Relaxed structures: P21/c MoO2(10-1) on P42/mnm Bi2MgO6(101)

2 cells of MoO2(10-1) on 1 of Bi2MgO6(101), with [010] along [010]; the film is strained by −0.8% and −2.2% in the plane and +1.8% along its normal. The learned potential PET-MAD placed the film on the substrate, for up to three pairs of terminations. DFT then relaxed up to 6 Å on each side of the interface, with the rest of the substrate held and the rest of the film rigid, and the same atoms of each slab alone.

The interface (24 Bi, 12 Mg, 20 Mo and 112 O atoms), relaxed in r2SCAN+rVV10:
168
Lattice="4.826 0 0 0 10.8912 0 0 0 53.76" pbc="T T F"
O 4.08 1.371 7.329
O 3.162 6.817 7.331
O 1.143 4.669 7.409
O 1.264 10.111 7.407
Bi 0.09 3.08 7.803
Bi 2.325 8.527 7.803
Mg 0.045 0.154 8.935
Mg 2.367 5.6 8.933
O 3.429 3.827 9.021
O 3.806 9.275 9.028
O 1.087 1.927 9.194
O 1.323 7.371 9.189
O 3.442 0.859 10.389
O 3.798 6.303 10.389
Bi 2.447 2.72 10.545
O 1.396 4.546 10.504
Bi 4.793 8.164 10.544
O 1.015 9.992 10.508
O 3.877 3.389 11.883
Bi 4.825 5.257 11.936
O 3.365 8.834 11.886
Bi 2.416 10.703 11.937
O 1.462 1.679 12.083
O 0.951 7.125 12.084
O 3.899 0.484 13.264
O 3.34 5.93 13.264
Mg 0 2.338 13.382
Mg 2.413 7.783 13.382
O 0.927 4.191 13.499
O 1.486 9.636 13.499
O 3.368 2.984 14.689
O 3.871 8.429 14.689
Bi 2.413 4.867 14.823
Bi 0 10.312 14.823
O 0.927 1.306 14.925
O 1.486 6.751 14.925
O 3.34 0.062 16.164
O 3.899 5.508 16.164
Bi 2.413 1.947 16.267
Bi 0 7.393 16.267
O 1.458 3.83 16.401
O 0.955 9.275 16.401
O 3.899 2.623 17.59
O 3.34 8.068 17.59
Mg 0 4.476 17.708
Mg 2.413 9.922 17.708
O 1.486 0.883 17.826
O 0.927 6.329 17.826
O 3.368 5.122 19.015
O 3.871 10.568 19.015
Bi 0 1.559 19.15
Bi 2.413 7.005 19.15
O 0.927 3.444 19.252
O 1.486 8.89 19.252
O 3.34 2.201 20.491
O 3.899 7.646 20.491
Bi 2.413 4.085 20.593
Bi 0 9.531 20.593
O 0.955 0.522 20.727
O 1.458 5.968 20.727
O 3.899 4.761 21.917
O 3.34 10.207 21.917
Mg 2.413 1.169 22.034
Mg 0 6.614 22.034
O 1.486 3.022 22.152
O 0.927 8.467 22.152
O 3.871 1.815 23.342
O 3.368 7.261 23.342
Bi 0 3.698 23.476
Bi 2.413 9.143 23.476
O 1.486 0.137 23.578
O 0.927 5.583 23.578
O 3.34 4.339 24.817
O 3.899 9.785 24.817
Bi 0 0.778 24.919
Bi 2.413 6.224 24.919
O 0.955 2.661 25.053
O 1.458 8.107 25.053
O 3.34 1.454 26.243
O 3.899 6.9 26.243
Mg 2.413 3.307 26.361
Mg 0 8.753 26.361
O 1.486 5.16 26.478
O 0.927 10.606 26.478
Bi 2.401 0.384 27.744
O 3.805 3.983 27.731
Bi 0.026 5.838 27.778
O 3.493 9.436 27.756
O 1.347 2.23 28.008
O 1.01 7.681 27.98
O 3.442 6.471 29.207
O 1.442 10.155 29.189
Bi 2.542 8.353 29.314
O 3.618 1.067 29.351
Bi 4.671 2.966 29.364
O 0.86 4.809 29.468
Mg 0.084 10.798 30.347
Mg 2.412 5.356 30.493
O 3.208 3.551 30.736
O 3.957 9.117 30.701
O 0.636 1.808 30.955
O 1.691 7.315 30.976
O 1.361 10.306 31.826
Bi 2.45 1.396 31.856
Bi 0.483 8.492 32.315
O 4.506 5.669 33.64
O 3.923 10.572 33.584
O 4.287 2.737 33.788
O 1.944 1.499 34.148
O 1.973 4.314 34.092
O 2.357 7.198 34.127
O 1.49 9.618 34.476
Mo 3.306 5.523 34.801
Mo 3.091 2.996 34.937
Mo 2.945 10.885 34.95
Mo 2.591 8.443 35.458
O 3.806 1.402 36.129
O 3.918 4.274 36.197
O 3.848 6.95 36.164
O 3.92 9.647 36.237
O 1.506 5.609 36.549
O 1.525 0.118 36.623
O 1.386 2.878 36.681
O 1.415 8.33 36.831
Mo 0.362 1.406 37.532
Mo 0.357 6.758 37.607
Mo 0.489 4.367 37.667
Mo 0.42 9.88 37.753
O 4.206 2.867 38.59
O 4.199 8.315 38.616
O 4.091 0.215 38.758
O 4.107 5.605 38.759
O 1.677 1.532 39.024
O 1.67 6.969 39.035
O 1.785 4.312 39.144
O 1.765 9.764 39.171
Mo 2.842 2.787 40.024
Mo 2.842 8.233 40.024
Mo 2.774 0.35 40.167
Mo 2.774 5.796 40.167
O 3.801 4.271 41.101
O 3.801 9.716 41.101
O 3.883 1.602 41.233
O 3.883 7.047 41.233
O 1.494 2.93 41.468
O 1.494 8.375 41.468
O 1.394 0.26 41.612
O 1.394 5.706 41.612
Mo 0.349 4.188 42.48
Mo 0.349 9.634 42.48
Mo 0.403 1.742 42.588
Mo 0.403 7.188 42.588
O 4.18 0.218 43.601
O 4.18 5.663 43.601
O 4.118 3 43.705
O 4.118 8.446 43.705
O 1.626 4.34 44.053
O 1.626 9.785 44.053
O 1.687 1.637 44.162
O 1.687 7.083 44.162
Mo 2.856 0.193 44.917
Mo 2.856 5.639 44.917
Mo 2.813 3.078 45.018
Mo 2.813 8.524 45.018
O 3.266 1.602 46.152
O 3.266 7.048 46.152
O 2.936 4.399 46.373
O 2.936 9.845 46.373

The strained slab of P21/c MoO2(10-1) alone (20 Mo and 40 O atoms), relaxed in r2SCAN+rVV10:
60
Lattice="4.826 0 0 0 10.8912 0 0 0 25.6" pbc="T T F"
O 2.493 1.534 6.661
O 2.5 4.184 6.653
O 2.493 6.98 6.661
O 2.5 9.629 6.653
Mo 2.853 0.132 7.921
Mo 2.853 5.578 7.921
Mo 2.81 2.865 8.024
Mo 2.81 8.311 8.024
O 4.103 1.492 8.634
O 4.103 6.938 8.634
O 4.092 4.231 8.685
O 4.092 9.677 8.685
O 1.612 0.128 9.27
O 1.484 2.873 9.348
O 1.612 5.574 9.27
O 1.484 8.318 9.348
Mo 0.408 1.352 10.323
Mo 0.408 6.797 10.323
Mo 0.439 4.376 10.398
Mo 0.439 9.822 10.398
O 4.194 2.852 11.253
O 4.194 8.297 11.253
O 4.086 0.166 11.399
O 4.086 5.611 11.399
O 1.681 1.514 11.722
O 1.681 6.96 11.722
O 1.784 4.298 11.826
O 1.784 9.743 11.826
Mo 2.846 2.769 12.728
Mo 2.846 8.214 12.728
Mo 2.778 0.332 12.872
Mo 2.778 5.777 12.872
O 3.805 4.252 13.805
O 3.805 9.698 13.805
O 3.887 1.583 13.938
O 3.887 7.029 13.938
O 1.498 2.911 14.172
O 1.498 8.357 14.172
O 1.398 0.242 14.316
O 1.398 5.688 14.316
Mo 0.353 4.17 15.185
Mo 0.353 9.615 15.185
Mo 0.407 1.723 15.293
Mo 0.407 7.169 15.293
O 4.184 0.199 16.305
O 4.184 5.645 16.305
O 4.122 2.982 16.41
O 4.122 8.427 16.41
O 1.63 4.321 16.758
O 1.63 9.767 16.758
O 1.691 1.619 16.867
O 1.691 7.064 16.867
Mo 2.86 0.174 17.621
Mo 2.86 5.62 17.621
Mo 2.817 3.059 17.722
Mo 2.817 8.505 17.722
O 3.27 1.584 18.856
O 3.27 7.029 18.856
O 2.94 4.381 19.077
O 2.94 9.826 19.077

The interface (24 Bi, 12 Mg, 20 Mo and 112 O atoms), relaxed in r2SCAN+rVV10:
168
Lattice="4.826 0 0 0 10.8912 0 0 0 53.76" pbc="T T F"
O 4.189 9.279 7.02
O 1.123 1.878 7.165
Mg 0.104 0.228 7.505
O 3.939 6.31 8.354
O 3.425 0.867 8.594
Bi 2.211 2.668 8.647
Bi 4.743 8.208 8.605
O 1.532 4.602 8.662
O 1.132 9.967 8.748
O 3.926 3.34 9.727
Bi 4.825 5.258 9.946
O 1.027 7.15 10.058
O 3.432 8.84 10.052
Bi 2.454 10.693 10.137
O 1.424 1.64 10.257
O 3.351 5.902 11.333
O 3.898 0.513 11.42
Mg 4.81 2.365 11.495
Mg 2.415 7.761 11.487
O 0.912 4.215 11.552
O 1.498 9.623 11.647
O 3.368 2.984 12.798
O 3.871 8.429 12.798
Bi 2.413 4.867 12.932
Bi 0 10.312 12.932
O 0.927 1.306 13.034
O 1.486 6.751 13.034
O 3.34 0.062 14.273
O 3.899 5.508 14.273
Bi 2.413 1.947 14.375
Bi 0 7.393 14.375
O 1.458 3.83 14.51
O 0.955 9.275 14.51
O 3.899 2.623 15.699
O 3.34 8.068 15.699
Mg 0 4.476 15.817
Mg 2.413 9.922 15.817
O 1.486 0.883 15.935
O 0.927 6.329 15.935
O 3.368 5.122 17.124
O 3.871 10.568 17.124
Bi 0 1.559 17.259
Bi 2.413 7.005 17.259
O 0.927 3.444 17.361
O 1.486 8.89 17.361
O 3.34 2.201 18.6
O 3.899 7.646 18.6
Bi 2.413 4.085 18.702
Bi 0 9.531 18.702
O 0.955 0.522 18.836
O 1.458 5.968 18.836
O 3.899 4.761 20.026
O 3.34 10.207 20.026
Mg 2.413 1.169 20.143
Mg 0 6.614 20.143
O 1.486 3.022 20.261
O 0.927 8.467 20.261
O 3.871 1.815 21.451
O 3.368 7.261 21.451
Bi 0 3.698 21.585
Bi 2.413 9.143 21.585
O 1.486 0.137 21.687
O 0.927 5.583 21.687
O 3.34 4.339 22.926
O 3.899 9.785 22.926
Bi 0 0.778 23.028
Bi 2.413 6.224 23.028
O 0.955 2.661 23.162
O 1.458 8.107 23.162
O 3.34 1.454 24.352
O 3.899 6.9 24.352
Mg 2.413 3.307 24.47
Mg 0 8.753 24.47
O 1.486 5.16 24.587
O 0.927 10.606 24.587
O 3.871 3.953 25.777
O 3.368 9.399 25.777
Bi 2.413 0.391 25.911
Bi 0 5.836 25.911
O 1.486 2.275 26.014
O 0.927 7.721 26.014
O 3.899 1.032 27.252
O 3.34 6.478 27.252
Bi 0 2.917 27.354
O 0.979 4.8 27.436
Bi 2.413 8.362 27.354
O 1.452 10.224 27.484
O 3.417 3.631 28.736
O 3.87 9.021 28.713
Mg 4.803 0.01 28.832
O 0.998 1.802 28.801
Mg 2.425 5.451 28.8
O 1.46 7.274 28.921
O 1.223 4.333 30.003
Bi 2.382 2.542 30.199
O 3.4 0.698 30.258
Bi 0.04 8.012 30.26
O 1.012 9.855 30.294
O 3.67 6.176 30.544
O 1.201 1.698 31.655
Bi 0.165 4.779 31.687
O 3.576 8.782 31.724
O 3.29 3.55 31.772
Bi 2.254 10.651 31.784
O 0.963 6.986 31.851
Mg 2.806 7.091 32.201
O 3.783 1.143 33.857
O 3.759 6.47 33.904
O 0.98 4.768 34.528
O 0.929 10.187 34.481
O 1.512 7.576 34.609
O 1.541 2.123 34.662
Mo 0.006 0.95 35.131
Mo 0.046 6.383 35.198
Mo 0.628 3.364 35.676
Mo 0.605 8.832 35.675
O 4.185 4.923 36.408
O 4.158 10.359 36.368
O 4.145 2.185 36.552
O 4.132 7.627 36.557
O 1.719 0.78 36.948
O 1.711 6.23 36.927
O 1.814 3.449 37.075
O 1.802 8.907 37.059
Mo 2.882 5.018 37.925
Mo 2.888 10.462 37.922
Mo 2.798 1.94 38.063
Mo 2.788 7.391 38.06
O 3.877 3.497 38.924
O 3.878 8.935 38.922
O 3.994 0.714 39.092
O 3.98 6.165 39.095
O 1.575 4.824 39.362
O 1.583 10.267 39.367
O 1.483 2.035 39.511
O 1.474 7.481 39.505
Mo 0.41 3.564 40.37
Mo 0.41 9.009 40.37
Mo 0.477 0.555 40.514
Mo 0.477 6.001 40.514
O 4.276 2.08 41.447
O 4.276 7.526 41.447
O 4.195 4.75 41.579
O 4.195 10.195 41.579
O 1.758 3.421 41.814
O 1.758 8.867 41.814
O 1.857 0.645 41.958
O 1.857 6.091 41.958
Mo 2.903 2.163 42.826
Mo 2.903 7.608 42.826
Mo 2.849 4.609 42.935
Mo 2.849 10.055 42.935
O 3.898 0.688 43.947
O 3.898 6.133 43.947
O 3.96 3.351 44.051
O 3.96 8.796 44.051
O 1.626 2.011 44.399
O 1.626 7.457 44.399
O 1.565 4.714 44.508
O 1.565 10.159 44.508
Mo 0.396 0.713 45.263
Mo 0.396 6.158 45.263
Mo 0.439 3.273 45.364
Mo 0.439 8.719 45.364
O 4.811 4.749 46.498
O 4.811 10.195 46.498
O 0.316 1.952 46.719
O 0.316 7.398 46.719
